Relaxed surfaces of NbZn2 (P63/mmc)

Miller indices refer to the conventional cell with roughly a = 5.0 Å, c = 8.2 Å. A slab's termination, or an adsorbate's site, needn't be the most stable one. Unless it was free, the lattice is the bulk crystal's, which may come from another functional.

A (0001) slab (8 Nb and 16 Zn atoms), relaxed in r2SCAN with the first 8 atoms held:
24
Lattice="5.0343 0 0 -2.5172 4.3599 0 0 0 29.4413" pbc="T T F"
Zn 0 0 11.976
Nb 2.517 1.453 12.532
Zn 0 1.504 13.991
Zn -1.215 3.608 13.991
Zn 1.215 3.608 13.991
Nb 2.517 1.453 15.45
Zn 0 0 16.006
Nb 0 2.907 16.562
Nb 2.517 1.453 7.548
Zn 0 0 7.728
Nb 0 2.907 8.569
Zn 1.294 0.747 9.946
Zn 3.74 0.747 9.946
Zn 2.517 2.866 9.946
Nb 0 2.907 11.411
Zn 1.307 0.754 18.007
Zn 3.728 0.754 18.007
Zn 2.517 2.851 18.007
Nb 0 2.907 19.571
Zn 0 0 19.978
Nb 2.517 1.453 20.63
Zn 0 1.456 22.019
Zn -1.256 3.632 22.019
Zn 1.256 3.632 22.019

A (11-20) slab (20 Nb and 40 Zn atoms), relaxed in r2SCAN:
60
Lattice="8.0603 0 0 0 8.7197 0 0 0 27.2783" pbc="T T F"
Zn 2.015 3.835 7.4
Zn 6.045 4.885 7.4
Zn 2.015 1.512 8.49
Zn 6.045 7.208 8.49
Zn 0 0 8.645
Zn 4.03 0 8.645
Nb 4.541 2.961 8.751
Nb 7.55 2.961 8.751
Nb 0.511 5.759 8.751
Nb 3.52 5.759 8.751
Zn 6.045 0.76 9.813
Zn 2.015 7.96 9.813
Zn 2.015 3.588 9.87
Zn 6.045 5.132 9.87
Nb 0.537 1.485 11.094
Nb 3.493 1.485 11.094
Nb 4.568 7.235 11.094
Nb 7.523 7.235 11.094
Zn 6.045 2.842 11.155
Zn 0 4.36 11.189
Zn 4.03 4.36 11.189
Zn 2.015 5.878 11.155
Zn 6.045 0.721 12.302
Zn 2.015 7.999 12.302
Zn 2.015 3.598 12.44
Zn 6.045 5.122 12.44
Zn 0 0 13.639
Zn 4.03 0 13.639
Zn 2.015 1.488 13.639
Nb 4.588 2.89 13.639
Nb 7.502 2.89 13.639
Nb 0.558 5.83 13.639
Nb 3.472 5.83 13.639
Zn 6.045 7.232 13.639
Zn 2.015 3.598 14.838
Zn 6.045 5.122 14.838
Zn 6.045 0.721 14.976
Zn 2.015 7.999 14.976
Zn 6.045 2.842 16.124
Zn 0 4.36 16.09
Zn 4.03 4.36 16.09
Zn 2.015 5.878 16.124
Nb 0.537 1.485 16.184
Nb 3.493 1.485 16.184
Nb 4.568 7.235 16.184
Nb 7.523 7.235 16.184
Zn 2.015 3.588 17.409
Zn 6.045 5.132 17.409
Zn 6.045 0.76 17.465
Zn 2.015 7.96 17.465
Nb 4.541 2.961 18.527
Nb 7.55 2.961 18.527
Nb 0.511 5.759 18.527
Nb 3.52 5.759 18.527
Zn 0 0 18.633
Zn 4.03 0 18.633
Zn 2.015 1.512 18.788
Zn 6.045 7.208 18.788
Zn 2.015 3.835 19.879
Zn 6.045 4.885 19.879

A (10-10) slab (12 Nb and 24 Zn atoms), relaxed in r2SCAN:
36
Lattice="5.0343 0 0 0 8.0603 0 0 0 27.8596" pbc="T T F"
Zn 0 3.988 7.691
Zn 1.278 6.145 8.147
Zn 3.756 6.145 8.147
Zn 0 1.791 8.728
Nb 2.517 3.472 8.914
Nb 2.517 0.549 8.972
Nb 0 4.573 10.301
Zn 2.517 6.035 10.271
Nb 0 7.536 10.285
Zn 1.203 2.027 10.971
Zn 3.831 2.027 10.971
Zn 2.517 0.015 11.776
Zn 2.517 4.02 11.781
Zn 1.214 6.053 12.502
Zn 3.821 6.053 12.502
Nb 0 0.566 13.217
Nb 0 3.484 13.204
Zn 2.517 2.019 13.258
Nb 2.517 4.596 14.643
Zn 0 6.049 14.602
Nb 2.517 7.514 14.656
Zn 1.303 2.023 15.358
Zn 3.731 2.023 15.358
Zn 0 4.045 16.084
Zn 0 8.05 16.079
Zn 1.314 6.057 16.888
Zn 3.721 6.057 16.888
Nb 2.517 0.543 17.559
Zn 0 2.005 17.589
Nb 2.517 3.506 17.575
Nb 0 4.579 18.888
Nb 0 7.503 18.945
Zn 2.517 5.821 19.132
Zn 1.239 2.115 19.713
Zn 3.795 2.115 19.713
Zn 2.517 8.018 20.169

A (10-11) slab (24 Nb and 48 Zn atoms), relaxed in r2SCAN with the first 26 atoms held:
72
Lattice="9.5034 0 0 -2.6669 9.709 0 0 0 26.2844" pbc="T T F"
Nb 0.28 0.077 11.225
Nb -1.053 4.931 11.225
Zn 2.46 1.936 11.831
Zn 1.771 4.447 11.831
Zn 1.127 6.79 11.831
Zn 0.437 9.302 11.831
Zn 4.17 3.756 12.128
Zn 2.836 8.61 12.128
Zn 7.212 0.721 12.426
Zn 6.569 3.064 12.426
Zn 5.879 5.576 12.426
Zn 5.235 7.919 12.426
Nb -0.111 2.58 13.032
Nb -1.444 7.434 13.032
Zn 1.817 0.499 13.682
Nb 4.641 1.275 13.671
Zn 0.483 5.354 13.682
Nb 3.307 6.129 13.671
Zn 7.588 4.695 14.046
Zn 6.254 9.549 14.046
Nb 2.365 3.26 14.42
Zn 5.189 4.036 14.41
Nb 1.031 8.114 14.42
Zn 3.855 8.89 14.41
Nb 7.116 1.955 15.06
Nb 5.783 6.809 15.06
Nb 0.328 7.923 7.775
Zn 5.077 0.065 7.939
Zn 3.052 7.387 7.927
Zn 4.502 2.52 8.068
Zn 3.805 4.984 8.06
Zn 6.838 1.818 8.388
Zn 5.471 6.78 8.37
Zn -1.611 6.048 8.546
Zn -2.275 8.553 8.542
Zn -0.268 1.171 8.624
Zn -1.005 3.695 8.623
Nb 2.57 0.536 9.157
Nb 1.147 5.709 9.156
Zn 3.122 3.465 9.83
Nb 5.947 4.258 9.804
Nb 4.631 9.094 9.838
Zn 1.877 8.347 9.899
Zn 0.761 2.822 10.198
Zn -0.612 7.665 10.303
Nb 5.026 1.373 10.593
Zn 7.868 2.165 10.615
Nb 3.686 6.243 10.591
Zn 6.522 7.007 10.596
Zn -0.234 3.779 15.648
Zn 0.387 1.463 15.665
Zn -0.923 6.342 15.682
Zn -1.579 8.662 15.709
Zn 2.839 0.796 15.929
Zn 1.506 5.614 15.931
Zn 5.218 0.106 16.199
Zn 3.206 7.423 16.204
Zn 4.573 2.604 16.328
Zn 3.924 4.956 16.345
Nb 6.82 4.492 16.85
Nb 5.365 9.32 16.854
Nb 1.948 3.108 17.36
Nb 0.688 8.039 17.419
Zn 8.685 2.377 17.721
Zn 7.421 7.278 17.798
Zn 6.345 1.637 17.872
Zn 4.989 6.706 17.858
Nb -0.266 5.061 18.049
Nb 1.118 0.434 18.099
Zn 3.784 0.953 18.36
Zn 2.35 5.966 18.354
Nb 3.033 8.662 18.584

A (20-21) slab (20 Nb and 40 Zn atoms), relaxed in r2SCAN with the first 20 atoms held:
60
Lattice="5.0343 0 0 2.5172 16.6999 0 0 0 24.8058" pbc="T T F"
Nb 5.034 6.486 10.607
Zn 2.517 2.752 11.103
Nb 2.517 15.719 11.599
Nb 5.034 11.449 11.949
Zn 2.517 0.414 12.028
Zn 3.819 8.784 11.955
Zn 6.249 8.784 11.955
Zn 2.517 6.643 12.155
Zn 2.517 12.871 12.282
Nb 5.034 1.836 12.361
Zn 1.215 4.501 12.355
Zn 3.819 4.501 12.355
Nb 5.034 14.266 12.711
Zn 2.517 10.533 13.207
Nb 5.034 6.8 13.703
Nb 2.517 2.53 14.054
Zn 2.517 8.195 14.133
Zn 3.819 16.565 14.06
Zn 6.249 16.565 14.06
Zn 2.517 14.423 14.259
Nb 2.517 0.206 7.604
Zn 5.034 1.523 7.689
Zn 3.741 9.892 7.777
Zn 6.328 9.892 7.777
Zn 5.034 14.165 7.847
Nb 2.517 12.74 7.9
Zn 1.265 5.491 8.141
Zn 3.77 5.49 8.141
Zn 5.034 7.715 8.084
Nb 2.517 2.853 8.264
Nb 2.517 15.364 8.63
Zn 5.034 11.774 8.857
Nb 2.517 7.877 9.463
Zn 1.197 0.993 9.874
Zn 3.837 0.993 9.874
Nb 5.035 3.586 9.855
Zn 5.034 9.398 9.95
Zn 5.034 15.558 10.081
Zn 2.517 5.085 10.197
Nb 2.517 10.808 10.187
Zn 3.756 13.425 10.264
Zn 6.313 13.425 10.264
Zn 5.034 3.893 14.352
Nb 5.034 9.691 14.405
Zn 3.833 12.283 14.475
Zn 6.236 12.283 14.475
Nb 2.517 5.392 14.835
Zn 5.034 1.53 15.405
Nb 5.034 14.657 15.683
Nb 2.517 10.406 16.088
Zn 5.034 5.545 16.231
Zn 1.294 7.715 16.195
Zn 3.74 7.715 16.195
Nb 2.517 0.578 16.432
Zn 1.297 3.378 16.518
Zn 3.737 3.378 16.518
Zn 2.517 15.873 16.455
Zn 5.034 12.023 16.726
Nb 2.517 13.149 16.743
Zn 5.034 9.654 17.132

A (11-22) slab (20 Nb and 40 Zn atoms), relaxed in r2SCAN:
60
Lattice="8.7197 0 0 0 9.5034 0 0 0 25.4548" pbc="T T F"
Zn 2.859 0.321 7.543
Zn 0.69 9.232 8.319
Zn 5.097 9.16 8.342
Nb 7.297 1.61 8.394
Zn 4.302 2.065 8.422
Zn 8.085 4.357 8.422
Zn 3.391 4.554 8.388
Nb 5.725 6.369 8.396
Zn 0.169 6.68 8.512
Nb 1.389 2.446 8.871
Nb 3.029 7.311 8.871
Zn 5.84 3.797 9.388
Zn 7.228 8.508 9.406
Nb 1.465 4.984 10.312
Nb 2.851 0.241 10.385
Zn 8.711 0.707 10.631
Zn 3.604 3.082 10.614
Zn 7.939 3.165 10.582
Zn 4.356 5.465 10.639
Zn 0.747 7.846 10.627
Zn 5.12 7.968 10.564
Nb 5.84 1.246 10.812
Nb 7.214 5.98 10.794
Zn 1.498 2.456 11.701
Zn 2.857 7.191 11.699
Nb 5.817 3.719 12.424
Nb 7.255 8.462 12.431
Zn 3.619 1.804 12.681
Zn 0 4.17 12.727
Zn 0.737 6.557 12.673
Zn 4.36 8.921 12.727
Zn 7.983 1.782 12.782
Zn 5.101 6.535 12.773
Nb 2.903 4.62 13.03
Nb 1.464 9.381 13.024
Zn 5.863 1.148 13.756
Zn 7.221 5.883 13.753
Nb 2.88 7.094 14.643
Nb 1.506 2.359 14.661
Zn 7.972 0.493 14.828
Zn 4.363 2.874 14.816
Zn 5.115 5.257 14.841
Zn 0.009 7.632 14.824
Zn 3.6 0.371 14.891
Zn 0.781 5.174 14.873
Nb 7.255 3.355 15.143
Nb 5.869 8.098 15.07
Zn 1.492 9.335 16.049
Zn 2.879 4.542 16.066
Nb 5.691 1.028 16.584
Nb 7.331 5.893 16.584
Zn 8.551 1.659 16.943
Zn 0.635 3.982 17.032
Zn 4.418 6.274 17.033
Nb 2.995 1.97 17.059
Zn 5.329 3.785 17.066
Nb 1.423 6.73 17.061
Zn 8.03 8.611 17.136
Zn 3.622 8.682 17.113
Zn 5.861 8.018 17.911

A (10-13) slab (20 Nb and 40 Zn atoms), relaxed in r2SCAN with the first 24 atoms held:
60
Lattice="5.0343 0 0 2.5172 15.3637 0 0 0 25.5795" pbc="T T F"
Nb 2.517 7.872 10.749
Zn 3.819 10.472 10.861
Zn 6.249 10.472 10.861
Nb 5.034 13.115 10.946
Zn 5.034 6.343 11.038
Nb 2.517 14.935 11.13
Zn 1.215 2.214 11.215
Zn 3.819 2.214 11.215
Nb 2.517 4.814 11.327
Zn 5.034 8.681 11.965
Zn 2.517 12.169 12.182
Zn 2.517 0.294 12.399
Nb 5.034 4.16 13.036
Zn 1.302 6.76 13.148
Zn 3.732 6.76 13.148
Nb 2.517 9.403 13.234
Zn 2.517 2.631 13.325
Nb 5.034 11.223 13.417
Zn 3.819 13.866 13.503
Zn 6.249 13.866 13.503
Nb 5.034 1.103 13.615
Zn 2.517 4.969 14.252
Zn 5.034 8.457 14.469
Zn 2.517 11.946 14.686
Zn 2.517 0.994 7.453
Zn 5.034 3.836 7.627
Zn 2.517 7.875 7.996
Zn 3.767 14.248 8.482
Zn 6.302 14.248 8.482
Zn 2.517 10.156 8.641
Nb 5.034 11.561 8.67
Nb 5.034 1.442 8.764
Zn 1.279 5.889 8.822
Zn 3.755 5.889 8.822
Nb 2.517 3.203 8.933
Nb 5.034 8.556 9.115
Zn 2.517 12.434 9.641
Zn 2.517 0.491 9.952
Zn 5.034 4.037 10.148
Nb 2.517 0.475 15.381
Zn 1.204 3.022 15.397
Zn 3.83 3.022 15.397
Nb 5.034 5.634 15.593
Zn 2.517 14.332 15.589
Zn 3.751 10.164 15.743
Zn 6.317 10.164 15.743
Nb 2.517 7.596 15.778
Nb 5.034 12.738 15.943
Zn 5.034 1.272 16.757
Zn 2.517 4.703 16.848
Zn 5.034 8.289 17.059
Nb 2.517 12.016 17.477
Nb 2.517 1.988 17.607
Nb 5.034 3.928 17.753
Zn 3.805 14.586 17.751
Zn 6.263 14.586 17.751
Zn 5.034 10.737 17.944
Nb 2.517 9.163 17.988
Zn 1.249 6.435 18.135
Zn 3.785 6.435 18.135

A (11-21) slab (20 Nb and 40 Zn atoms), relaxed in r2SCAN with the first 21 atoms held:
60
Lattice="8.7197 0 0 4.3599 8.4442 0 0 0 26.7519" pbc="T T F"
Nb 2.907 1.816 11.387
Zn 8.72 2.346 11.553
Nb 5.813 2.877 11.719
Zn 5.112 0.061 12.112
Zn 0.752 0.035 12.195
Zn 10.224 4.27 12.154
Nb 5.813 5.663 12.589
Zn 8.72 6.193 12.754
Nb 11.626 6.724 12.92
Zn 3.608 3.908 13.313
Zn 7.968 3.882 13.397
Zn 7.216 8.117 13.355
Nb 7.266 1.065 13.79
Zn 4.36 1.596 13.956
Nb 1.453 2.126 14.121
Zn 5.112 7.755 14.515
Zn 5.864 3.519 14.556
Zn 9.472 7.728 14.598
Nb 10.173 4.912 14.991
Zn 4.36 5.443 15.157
Nb 7.266 5.973 15.323
Zn 9.332 1.645 7.406
Nb 5.681 7.255 8.033
Zn 8.761 7.543 8.13
Nb 11.921 8.221 8.254
Zn 2.873 1.146 8.411
Zn 8.093 5.192 8.492
Zn 3.414 5.461 8.456
Nb 7.333 2.504 9.102
Zn 4.284 3.062 9.138
Nb 10.158 3.588 9.4
Zn 5.847 4.957 9.613
Zn 5.135 0.826 9.719
Zn 0.827 0.844 9.785
Nb 10.184 6.392 10.18
Zn 4.367 6.896 10.436
Nb 7.213 7.433 10.452
Zn 7.935 4.679 10.912
Zn 7.214 0.408 10.983
Zn 3.624 4.608 10.993
Zn 7.983 3.186 15.722
Zn 11.566 7.367 15.722
Zn 3.605 3.099 15.822
Nb 2.871 0.356 16.246
Zn 8.73 0.887 16.283
Nb 5.872 1.381 16.471
Zn 5.15 6.972 16.94
Zn 1.499 2.83 17.043
Zn 9.477 7.008 17.007
Nb 5.807 4.174 17.351
Zn 8.681 4.748 17.549
Nb 2.938 5.273 17.602
Zn 8.019 2.368 18.267
Zn 3.637 2.545 18.257
Zn 7.202 6.599 18.276
Nb 11.743 8.085 18.432
Nb 1.439 0.549 18.659
Zn 4.297 0.137 18.753
Zn 5.852 1.961 19.203
Zn 4.904 6.214 19.277

A (21-30) slab (28 Nb and 56 Zn atoms), relaxed in r2SCAN:
84
Lattice="8.0603 0 0 0 13.3196 0 0 0 25.7658" pbc="T T F"
Zn 6.045 5.495 7.432
Zn 2.015 10.96 7.608
Zn 2.015 4.585 7.667
Nb 4.697 12.303 7.697
Nb 7.393 12.303 7.697
Zn 6.045 1.543 8.049
Zn 4.043 9.49 7.964
Zn 8.048 9.49 7.964
Zn 6.045 7.967 8.082
Zn 2.015 13.259 8.435
Nb 0.504 6.679 8.619
Nb 3.526 6.679 8.619
Nb 4.591 3.857 9.107
Nb 7.5 3.857 9.107
Zn 6.045 10.406 9.087
Zn 2.015 2.476 9.224
Zn 2.015 8.994 9.272
Zn 4.033 1.007 9.57
Zn 8.057 1.007 9.57
Zn 6.045 6.213 9.843
Zn 6.045 12.822 9.992
Zn 2.015 4.727 10.128
Nb 0.499 11.485 10.088
Nb 3.531 11.485 10.088
Zn 6.045 1.948 10.723
Nb 4.565 8.511 10.668
Nb 7.526 8.511 10.668
Zn 2.015 0.479 10.985
Zn 2.015 7.197 10.976
Zn 0 5.701 11.276
Zn 4.03 5.701 11.276
Zn 6.045 10.915 11.481
Zn 6.045 4.247 11.553
Nb 0.544 2.851 11.739
Nb 3.486 2.851 11.739
Zn 2.015 9.512 11.696
Nb 4.58 13.31 12.348
Nb 7.51 13.31 12.348
Zn 6.045 6.69 12.401
Zn 2.015 11.946 12.576
Zn 2.015 5.213 12.661
Zn 0 10.465 12.883
Zn 4.03 10.465 12.883
Zn 6.045 2.398 13.105
Zn 6.045 8.984 13.189
Zn 2.015 0.921 13.365
Nb 0.55 7.621 13.418
Nb 3.48 7.621 13.418
Nb 4.574 4.76 14.027
Nb 7.516 4.76 14.027
Zn 6.045 11.419 14.07
Zn 2.015 3.364 14.212
Zn 2.015 10.016 14.284
Zn 0 1.91 14.49
Zn 4.03 1.91 14.49
Zn 6.045 0.415 14.789
Zn 6.045 7.132 14.781
Zn 2.015 5.663 15.043
Nb 0.535 12.419 15.097
Nb 3.495 12.419 15.097
Zn 6.045 2.884 15.637
Nb 4.529 9.445 15.677
Nb 7.562 9.445 15.677
Zn 2.015 8.109 15.774
Zn 2.015 1.398 15.922
Zn 0.003 6.604 16.196
Zn 4.027 6.604 16.196
Zn 6.045 5.135 16.541
Zn 6.045 11.937 16.494
Nb 0.56 3.754 16.659
Nb 3.47 3.754 16.659
Zn 2.015 10.524 16.679
Nb 4.534 0.932 17.147
Nb 7.557 0.932 17.147
Zn 6.045 7.671 17.331
Zn 2.015 6.068 17.717
Zn 2.015 12.964 17.684
Zn 0.013 11.441 17.802
Zn 4.017 11.441 17.802
Zn 6.045 3.026 18.099
Nb 0.667 8.628 18.069
Nb 3.363 8.628 18.069
Zn 6.045 9.971 18.158
Zn 2.015 2.117 18.333

A (10-12) slab (16 Nb and 32 Zn atoms), relaxed in r2SCAN with the first 19 atoms held:
48
Lattice="5.0343 0 0 0 11.8744 0 0 0 26.1926" pbc="T T F"
Zn 1.302 3.551 10.945
Zn 3.732 3.551 10.945
Nb 0 0.979 11.336
Zn 2.517 8.936 11.455
Zn 0 5.471 11.914
Zn 2.517 11.409 11.914
Zn 2.517 2.006 12.373
Nb 0 9.964 12.493
Zn 1.302 7.391 12.884
Zn 3.732 7.391 12.884
Nb 2.517 4.781 13.309
Nb 0 2.96 13.479
Zn 1.215 0.35 13.904
Zn 3.819 0.35 13.904
Nb 2.517 9.651 14.295
Zn 0 5.735 14.415
Zn 2.517 2.27 14.874
Zn 0 8.207 14.874
Zn 0 10.679 15.333
Nb 2.517 11.24 7.675
Nb 0 9.382 7.804
Zn 1.249 6.807 7.907
Zn 3.785 6.807 7.907
Zn 0 0.307 8.282
Nb 2.517 4.266 8.535
Zn 0 2.688 8.898
Zn 2.517 8.735 8.88
Zn 0 5.196 9.336
Nb 2.517 1.253 9.537
Zn 1.198 10.653 9.977
Zn 3.836 10.653 9.977
Nb 0 8.049 10.261
Nb 2.517 6.094 10.452
Nb 2.517 6.798 15.476
Zn 1.235 4.217 15.807
Zn 3.799 4.217 15.807
Nb 0 1.665 16.241
Nb 2.517 11.675 16.49
Zn 1.281 9.016 16.915
Zn 3.754 9.016 16.915
Nb 0 6.381 17.216
Zn 2.517 2.577 17.4
Zn 0 11.015 17.763
Zn 2.517 4.963 17.952
Nb 0 3.644 18.195
Zn 2.517 7.304 18.2
Zn 1.253 1.014 18.792
Zn 3.781 1.014 18.792

A (11-23) slab (24 Nb and 48 Zn atoms), relaxed in r2SCAN with the first 28 atoms held:
72
Lattice="8.7197 0 0 4.3599 11.0451 0 0 0 25.4217" pbc="T T F"
Zn 8.72 8.823 10.684
Zn 3.608 0.139 11.111
Zn 2.856 5.632 11.143
Nb 5.813 9.229 11.064
Zn 7.968 0.079 11.175
Nb 5.813 2.035 11.222
Zn 8.72 2.44 11.602
Nb 2.907 2.846 11.982
Zn 9.472 4.801 12.03
Zn 5.112 4.741 12.094
Nb 7.266 6.697 12.141
Zn 10.224 10.294 12.062
Zn 4.36 7.102 12.521
Nb 10.173 7.508 12.901
Zn 12.328 9.463 12.948
Zn 7.216 3.911 12.98
Zn 7.968 9.403 13.012
Nb 1.453 0.314 13.059
Zn 4.36 0.719 13.439
Nb 7.266 1.125 13.819
Zn 9.472 3.02 13.931
Zn 5.112 3.08 13.867
Zn 5.864 8.573 13.899
Nb 2.907 4.976 13.978
Zn 8.72 5.381 14.358
Nb 5.813 5.787 14.738
Zn 2.856 2.19 14.817
Zn 7.968 7.742 14.785
Zn 3.513 3.683 7.466
Zn 8.021 3.615 7.56
Zn 11.6 8.948 7.616
Nb 1.493 1.589 7.664
Nb 5.753 5.436 7.795
Zn 8.945 5.847 7.939
Zn 9.384 8.366 8.243
Zn 5.804 2.702 8.306
Zn 5.109 8.177 8.269
Nb 3.053 6.254 8.405
Nb 7.145 10.174 8.627
Zn 4.385 10.53 8.791
Zn 3.679 1.719 9.22
Zn 7.906 1.815 9.246
Zn 7.237 7.373 9.221
Nb 1.466 3.659 9.324
Nb 10.155 10.909 9.274
Zn 4.345 4.116 9.835
Nb 7.205 4.611 10.085
Zn 5.131 6.588 10.222
Zn 1.501 0.979 10.295
Zn 9.463 6.48 10.267
Nb 11.593 8.405 10.352
Zn 3.563 7.619 14.821
Nb 10.224 9.608 14.997
Zn 4.343 10.065 15.234
Zn 0.709 1.342 15.644
Nb 7.232 10.534 15.722
Zn 5.153 1.334 15.798
Nb 7.275 3.263 15.804
Zn 10.181 6.83 15.853
Zn 4.347 3.684 16.248
Nb 10.263 3.972 16.511
Nb 5.606 7.964 16.661
Zn 7.237 0.484 16.804
Zn 8.039 5.819 16.807
Zn 3.58 6.014 16.76
Zn 8.439 8.335 17.125
Nb 11.73 8.763 17.277
Nb 2.817 1.629 17.43
Zn 5.819 5.251 17.455
Zn 9.362 10.565 17.484
Zn 5.202 10.586 17.641
Zn 8.797 2.182 17.93

A (20-23) slab (28 Nb and 56 Zn atoms), relaxed in r2SCAN with the first 34 atoms held:
84
Lattice="5.0343 0 0 2.5172 20.7594 0 0 0 27.5296" pbc="T T F"
Zn 1.302 8.298 11.676
Zn 3.732 8.298 11.676
Zn 5.034 18.63 11.734
Zn 2.517 0.383 11.836
Zn 2.517 2.895 11.938
Zn 3.819 13.227 11.997
Zn 6.249 13.227 11.997
Nb 2.517 5.775 12.468
Nb 2.517 19.795 12.615
Zn 2.517 15.265 12.683
Nb 2.517 10.736 12.751
Nb 5.034 3.996 12.897
Zn 5.034 6.877 13.427
Zn 3.819 17.304 13.368
Zn 6.249 17.304 13.368
Zn 5.034 9.389 13.529
Zn 5.034 11.901 13.631
Zn 1.215 1.474 13.69
Zn 3.819 1.474 13.69
Nb 5.034 14.781 14.161
Nb 2.517 8.042 14.307
Zn 2.517 3.512 14.375
Nb 5.034 19.742 14.443
Nb 2.517 13.003 14.59
Zn 1.215 5.551 15.061
Zn 3.819 5.551 15.061
Zn 2.517 15.883 15.12
Zn 2.517 18.395 15.222
Zn 5.034 0.148 15.324
Zn 1.302 10.48 15.383
Zn 3.732 10.48 15.383
Nb 5.034 3.028 15.854
Nb 5.034 17.048 16
Zn 5.034 12.519 16.068
Nb 5.034 20.37 7.647
Nb 2.517 4.582 7.958
Zn 5.034 0.669 8.141
Nb 2.517 18.574 8.068
Zn 5.034 3.151 8.39
Zn 5.034 5.818 8.405
Zn 3.765 16.022 8.54
Zn 6.304 16.022 8.54
Nb 2.517 1.813 9.232
Nb 5.034 8.468 9.231
Zn 5.034 18.077 9.209
Nb 5.034 13.539 9.522
Nb 2.517 6.654 9.591
Zn 2.517 9.576 9.805
Zn 3.718 20.141 10.023
Zn 6.351 20.141 10.023
Zn 2.517 12.042 10.089
Zn 2.517 14.605 10.164
Zn 1.279 4.219 10.332
Zn 3.755 4.219 10.332
Nb 2.517 17.586 10.683
Nb 5.034 10.75 10.928
Zn 5.034 6.257 11
Nb 5.034 1.75 11.085
Nb 5.034 15.674 11.144
Nb 5.034 7.955 16.185
Nb 2.517 1.257 16.332
Zn 3.75 14.571 16.717
Zn 6.318 14.571 16.717
Zn 2.517 4.125 16.829
Zn 2.517 6.589 16.953
Zn 2.517 9.148 16.972
Zn 3.8 19.454 17.12
Zn 6.269 19.454 17.12
Nb 2.517 12.104 17.525
Nb 5.034 5.288 17.614
Zn 5.034 0.765 17.703
Nb 2.517 16.911 17.801
Nb 5.034 10.313 18.036
Zn 1.253 2.776 18.431
Zn 3.781 2.776 18.431
Zn 5.034 13.175 18.526
Zn 5.034 17.953 18.636
Zn 1.216 7.78 18.745
Zn 3.818 7.78 18.745
Zn 5.034 15.607 18.741
Nb 2.517 14.357 19.164
Zn 2.517 9.823 19.361
Zn 3.766 11.838 20.133
Zn 6.302 11.838 20.133
